Relaxed structures from a DFT study of interstitial Cl in amorphous Ga-Zn oxide (Ga:Zn = 1:5)

They can include metastable forms and reference structures, such as a clean host or a free molecule. Learned potentials proposed many of the starting structures, and made any amorphous part.

A periodic cell (ClGa12O78Zn60, charge -1), relaxed in r2SCAN:
151
Lattice="12.2873 0 0 0 12.2873 0 0 0 12.2873" pbc="T T T"
Zn 10.196 3.351 0.101
O 9.812 7.06 0.099
Zn 11.342 0.376 0.23
Zn 8.256 0.66 0.211
O 1.042 6.357 0.316
O 4.955 11.004 0.396
Zn 3.641 9.76 0.536
Zn 1.995 12.165 0.588
O 4.318 6.202 0.914
O 3.475 1.164 0.979
O 8.766 2.38 1.002
Zn 8.795 5.595 0.995
O 12.067 9.056 1.021
O 1.887 3.638 1.168
Zn 2.572 5.429 1.231
Zn 9.187 10.316 1.341
O 10.644 4.896 1.433
Zn 1.249 7.894 1.397
O 7.609 11.513 1.355
O 10.549 11.61 1.548
Zn 5.564 4.839 1.716
Zn 10.615 7.87 1.678
Zn 0.13 4.116 1.945
O 7.208 5.945 1.946
Zn 7.159 7.981 1.926
O 2.841 8.744 1.858
Zn 4.677 12.166 1.863
Cl 11.811 1.871 2.126
Zn 2.924 2.466 2.345
O 8.952 8.733 2.426
Zn 11.892 10.517 2.353
O 1.285 11.538 2.454
Zn 4.162 7.37 2.556
O 5.556 8.621 2.753
O 4.484 3.577 2.918
O 5.877 0.913 2.984
Zn 8.777 2.518 3.004
O 2.657 6.236 3.132
Ga 7.304 12.026 3.142
Zn 2.361 10.071 3.243
O 11.339 7.247 3.393
O 3.987 11.146 3.548
O 7.199 3.491 3.679
O 0.34 4.787 3.713
Zn 10.571 5.404 3.669
O 8.685 0.687 3.824
Zn 0.81 0.531 3.924
Ga 5.702 2.52 3.888
Zn 7.315 5.444 3.928
O 10.032 3.583 4.003
O 2.318 1.767 4.072
Zn 0.92 6.717 4.06
Ga 5.209 9.807 4.096
O 11.061 10.204 4.137
Zn 3.799 5.021 4.167
Zn 9.826 8.415 4.206
O 6.862 10.631 4.291
O 5.462 5.957 4.358
Zn 10.101 11.861 4.38
O 8.92 6.4 4.498
O 1.579 8.777 4.462
Zn 1.257 3.465 4.769
Zn 3.51 0.324 4.892
O 11.447 0.956 5.013
Zn 0.365 9.957 5.324
Ga 10.729 2.658 5.366
O 4.586 8.838 5.542
O 4.975 1.951 5.563
O 2.869 4.184 5.658
O 1.188 11.824 5.702
Zn 5.233 7.012 5.93
Zn 7.531 10.135 6.033
O 0.925 6.604 6.096
Zn 2.557 8.159 6.071
O 9.083 8.866 6.065
O 12.21 3.338 6.197
Zn 8.523 6.767 6.335
O 4.162 11.556 6.455
O 9.903 11.819 6.524
O 9.293 2.478 6.599
Ga 3.806 2.935 6.667
Ga 11.791 12.243 6.692
Zn 11.541 6.379 6.797
O 7.24 11.933 6.937
Zn 5.523 0.5 6.993
Ga 8.68 0.768 7.134
Zn 2.139 5.41 7.077
O 6.757 6.546 7.083
O 3.587 6.766 7.141
O 11.893 10.361 7.119
Zn 2.358 11.481 7.252
O 9.891 5.657 7.394
O 2.249 9.493 7.435
Zn 4.532 9.731 7.384
Ga 10.199 9.65 7.356
O 2.642 1.759 7.467
O 6.56 9.344 7.602
Zn 0.824 2.51 7.689
Ga 9.29 3.897 7.868
O 11.17 8.06 7.918
O 4.457 3.959 8.04
Zn 6.034 4.969 8.059
O 11.989 0.929 8.308
Zn 0.586 9.046 8.382
O 1.376 4.26 8.543
O 7.701 4.216 8.655
Zn 6.733 7.748 8.707
Zn 7.344 10.627 8.73
O 5.333 1.019 8.848
O 9.28 10.28 8.82
O 8.399 1.206 8.914
Zn 3.897 7.252 9.015
O 10.547 3.343 9.063
Zn 3.436 1.166 9.24
Zn 10.303 6.912 9.2
O 2.404 11.789 9.194
O 4.398 9.068 9.277
Zn 3.129 4.125 9.497
Zn 10.23 1.574 9.593
Zn 12.065 4.304 9.691
O 5.921 6.24 9.8
O 8.504 7.341 9.793
Ga 6.82 0.827 9.879
Zn 0.646 12.255 9.851
Zn 2.865 10.004 9.971
O 1.345 8.579 10.111
Zn 7.783 5.449 10.151
O 11.773 6.175 10.19
O 3.146 5.941 10.27
O 11.781 10.743 10.251
Ga 9.962 10.935 10.401
O 7.178 11.362 10.444
O 3.06 2.54 10.65
Zn 1.394 6.735 10.643
O 9.864 0.42 11.139
Zn 4.858 5.786 11.388
Ga 8.632 8.168 11.47
Zn 0.406 9.63 11.537
O 6.582 1.542 11.558
O 11.925 3.632 11.56
O 8.615 4.545 11.608
O 0.712 0.813 11.66
O 9.416 9.804 11.71
Zn 1.374 2.671 11.793
O 2.17 10.524 11.827
Zn 4.554 2.235 11.955
Zn 7.284 3.267 12.129
Zn 11.455 5.794 12.101
Zn 6.617 10.395 12.062
O 5.473 3.965 12.207
O 7.033 8.496 12.281

A periodic cell (ClGa12O78Zn60, charge -1), relaxed in HSE06:
151
Lattice="12.2873 0 0 0 12.2873 0 0 0 12.2873" pbc="T T T"
Zn 10.186 3.368 0.107
O 9.814 7.066 0.1
Zn 11.33 0.39 0.217
Zn 8.254 0.662 0.202
O 1.041 6.364 0.327
O 4.961 10.974 0.433
Zn 3.625 9.752 0.509
Zn 1.992 12.168 0.588
O 4.308 6.192 0.915
O 3.482 1.16 0.979
O 8.765 2.376 0.998
Zn 8.792 5.604 0.984
O 12.069 9.061 1.017
O 1.884 3.632 1.179
Zn 2.558 5.427 1.245
Zn 9.178 10.325 1.331
O 10.641 4.901 1.436
Zn 1.232 7.894 1.42
O 7.607 11.524 1.358
O 10.551 11.607 1.528
Zn 5.561 4.844 1.714
Zn 10.614 7.883 1.677
O 2.83 8.751 1.849
Zn 7.156 7.982 1.927
Zn 4.678 12.164 1.868
Zn 0.118 4.096 1.954
O 7.21 5.942 1.951
Cl 11.806 1.858 2.124
Zn 2.932 2.461 2.345
Zn 11.889 10.529 2.345
O 8.954 8.739 2.419
Zn 4.142 7.381 2.527
O 1.287 11.534 2.459
O 5.556 8.594 2.783
O 4.49 3.574 2.92
O 5.869 0.904 3.007
Zn 8.779 2.506 3.007
O 2.65 6.241 3.136
Ga 7.298 12.023 3.145
Zn 2.368 10.07 3.245
O 11.347 7.247 3.386
O 3.995 11.135 3.557
O 7.203 3.479 3.681
O 0.339 4.779 3.713
Zn 10.573 5.398 3.661
O 8.68 0.673 3.818
Zn 0.822 0.525 3.938
Ga 5.706 2.522 3.888
Zn 7.318 5.433 3.928
O 10.039 3.57 4
O 2.326 1.76 4.073
Zn 0.915 6.704 4.084
Ga 5.212 9.799 4.1
O 11.059 10.208 4.129
Zn 3.805 5.027 4.16
Zn 9.826 8.41 4.197
O 6.862 10.623 4.286
O 5.474 5.926 4.395
Zn 10.104 11.867 4.392
O 8.927 6.392 4.502
O 1.584 8.787 4.474
Zn 1.255 3.463 4.774
Zn 3.547 0.33 4.885
O 11.448 0.957 5.016
Zn 0.352 9.962 5.316
Ga 10.729 2.653 5.365
O 4.978 1.963 5.564
O 2.869 4.185 5.649
O 4.597 8.841 5.553
O 1.168 11.824 5.716
Zn 5.237 7.012 5.938
Zn 7.531 10.133 6.031
O 0.919 6.604 6.108
Zn 2.563 8.176 6.082
O 9.09 8.869 6.063
O 12.207 3.326 6.193
Zn 8.526 6.759 6.335
O 4.167 11.562 6.463
O 9.902 11.834 6.525
O 9.292 2.486 6.598
Ga 3.806 2.946 6.66
Ga 11.783 12.239 6.696
Zn 11.541 6.387 6.818
O 7.243 11.944 6.924
Zn 5.526 0.511 6.994
Ga 8.677 0.778 7.121
Zn 2.144 5.411 7.067
O 6.764 6.551 7.091
O 3.585 6.77 7.142
O 11.878 10.357 7.115
Zn 2.361 11.473 7.241
O 9.89 5.654 7.402
Ga 10.197 9.64 7.358
Zn 4.556 9.733 7.389
O 2.648 1.775 7.461
O 2.242 9.495 7.454
O 6.577 9.353 7.613
Zn 0.827 2.51 7.683
Ga 9.291 3.897 7.871
O 11.162 8.06 7.927
O 4.453 3.969 8.028
Zn 6.039 4.97 8.065
O 11.986 0.925 8.308
Zn 0.573 9.052 8.388
O 1.365 4.261 8.542
O 7.704 4.213 8.654
Zn 6.742 7.748 8.71
Zn 7.372 10.657 8.713
O 5.34 1.034 8.844
O 9.295 10.289 8.817
O 8.398 1.198 8.901
Zn 3.895 7.245 9.016
O 10.541 3.339 9.063
Zn 3.44 1.172 9.226
Zn 10.302 6.913 9.212
O 2.403 11.799 9.183
O 4.401 9.06 9.274
Zn 3.119 4.122 9.483
Zn 10.239 1.554 9.553
Zn 12.052 4.305 9.695
O 5.919 6.24 9.802
O 8.506 7.342 9.807
Ga 6.822 0.834 9.872
Zn 2.855 10.003 9.933
Zn 0.652 12.25 9.857
Zn 7.779 5.449 10.145
O 1.346 8.573 10.111
O 11.774 6.173 10.194
O 3.143 5.936 10.27
O 11.786 10.74 10.252
Ga 9.974 10.931 10.401
O 7.154 11.37 10.431
O 3.059 2.541 10.646
Zn 1.395 6.736 10.656
O 9.865 0.415 11.12
Zn 4.847 5.773 11.386
O 6.587 1.546 11.545
Ga 8.633 8.17 11.478
Zn 0.42 9.632 11.536
O 11.923 3.635 11.566
O 8.605 4.55 11.61
O 0.712 0.814 11.663
O 9.404 9.808 11.698
Zn 1.372 2.671 11.803
O 2.177 10.535 11.809
Zn 4.551 2.242 11.948
Zn 6.612 10.401 12.05
Zn 7.286 3.262 12.131
Zn 11.463 5.791 12.105
O 5.477 3.964 12.211
O 7.039 8.502 12.285

A periodic cell (Ga12O78Zn60), relaxed in r2SCAN:
150
Lattice="12.2873 0 0 0 12.2873 0 0 0 12.2873" pbc="T T T"
Zn 8.318 0.585 0.108
Zn 11.424 5.786 0.054
O 7.162 8.555 0.088
O 9.799 6.987 0.307
O 1.012 6.235 0.385
O 4.958 10.931 0.377
Zn 11.447 0.605 0.586
Zn 2.161 11.989 0.585
Zn 3.759 9.596 0.674
O 3.547 1.105 0.945
O 8.789 2.297 0.917
O 4.109 5.989 0.992
O 12.193 8.816 1.039
Zn 8.78 5.448 1.098
O 1.518 3.386 1.304
Zn 9.176 10.244 1.296
O 10.63 4.608 1.402
Zn 2.351 5.128 1.359
O 7.652 11.503 1.355
O 10.626 11.468 1.522
Zn 1.391 7.667 1.585
Zn 5.534 4.747 1.677
Zn 10.635 7.811 1.843
Zn 4.755 12.124 1.831
O 7.157 5.915 1.955
Zn 7.231 7.941 1.981
O 2.937 8.62 1.987
Zn 12.056 10.331 2.241
Zn 2.869 2.37 2.277
O 1.411 11.381 2.373
Zn 11.876 3.378 2.458
O 8.992 8.756 2.522
O 11.78 1.384 2.587
Zn 4.205 7.165 2.636
O 5.586 8.51 2.755
Zn 8.662 2.545 2.877
O 4.384 3.529 2.901
O 5.863 0.845 3.062
O 2.428 6.165 3.143
Ga 7.348 12.007 3.159
Zn 2.435 9.979 3.328
Zn 10.434 12.242 3.345
O 7.09 3.505 3.52
O 4.058 11.075 3.508
O 11.184 7.178 3.608
Zn 0.896 0.504 3.68
O 8.743 0.733 3.694
Ga 5.639 2.503 3.859
O 10.083 3.355 3.935
O 0.152 4.594 3.891
Zn 7.107 5.435 3.945
O 2.414 1.656 4.04
Zn 10.397 5.331 3.972
O 11.099 10.415 4.004
Zn 3.602 4.914 4.145
Zn 0.743 6.521 4.122
Ga 5.267 9.729 4.059
O 5.215 5.98 4.305
Zn 9.945 8.747 4.264
O 6.901 10.598 4.286
O 1.433 8.864 4.513
O 8.725 6.124 4.686
Zn 3.698 0.314 4.766
Zn 1.171 3.226 4.808
Zn 0.275 10.151 5.323
Ga 10.385 2.492 5.501
O 4.536 8.855 5.517
O 4.989 1.976 5.572
O 2.732 4.085 5.674
O 0.915 12.073 5.652
Zn 5.022 6.991 5.944
O 12.144 2.504 6.04
O 0.766 6.572 6.112
Zn 2.33 8.239 6.115
O 9.095 8.88 6.1
Zn 7.556 10.215 6.052
O 10.17 0.67 6.171
Zn 8.301 6.809 6.413
O 4.163 11.624 6.426
O 8.834 2.859 6.529
Ga 3.773 2.898 6.678
Ga 11.78 0.095 6.856
Zn 11.402 6.51 6.856
O 7.404 12.057 6.87
Zn 5.609 0.49 6.963
Zn 2.021 5.38 7.034
O 11.61 10.516 7.035
O 3.338 6.844 7.121
Ga 8.63 1.079 7.186
O 6.516 6.648 7.164
Zn 2.341 11.717 7.205
Zn 4.514 9.819 7.259
O 2.056 9.723 7.362
O 2.638 1.682 7.492
O 9.764 5.834 7.508
Ga 10.174 9.481 7.497
O 6.565 9.489 7.608
Zn 0.798 2.448 7.761
Ga 9.118 4.071 7.931
O 4.362 3.984 8.03
O 11.244 8.095 8.118
Zn 5.908 5.053 8.226
O 12.07 0.872 8.549
O 1.27 4.213 8.479
Zn 0.552 9.303 8.536
O 10.562 3.324 8.735
O 5.389 1.007 8.815
O 7.584 4.322 8.818
Zn 6.161 7.889 8.766
O 9.388 10.481 8.809
Zn 7.449 10.597 8.816
O 8.483 1.295 9.006
Zn 3.289 7.39 9.011
O 4.394 8.992 9.095
O 2.487 11.791 9.244
Zn 3.505 1.17 9.274
Zn 10.326 6.851 9.338
Zn 3.026 4.087 9.482
Zn 10.417 1.677 9.743
Zn 11.959 4.238 9.667
Ga 6.87 0.842 9.867
O 8.583 7.38 9.898
O 5.867 6.312 9.951
O 1.588 8.377 9.995
Zn 3.03 10.061 9.996
Zn 0.742 12.182 10.023
O 11.987 10.481 10.154
Zn 7.707 5.623 10.262
O 3.052 5.875 10.258
O 11.709 6.017 10.384
Ga 10.184 10.914 10.444
O 7.227 11.385 10.492
O 2.998 2.518 10.665
Zn 1.308 6.602 10.763
O 10.046 0.354 11.199
O 11.728 2.987 11.199
Zn 4.703 5.755 11.422
O 6.57 1.515 11.547
O 8.598 4.559 11.615
Ga 8.736 8.137 11.557
Zn 0.587 9.416 11.561
O 9.611 9.74 11.71
O 0.783 0.619 11.847
Zn 1.299 2.531 11.827
O 2.315 10.318 11.831
Zn 4.556 2.211 11.927
Zn 7.277 3.247 12.007
Zn 6.66 10.403 12.09
Zn 10.145 3.308 12.226
O 5.459 3.936 12.159
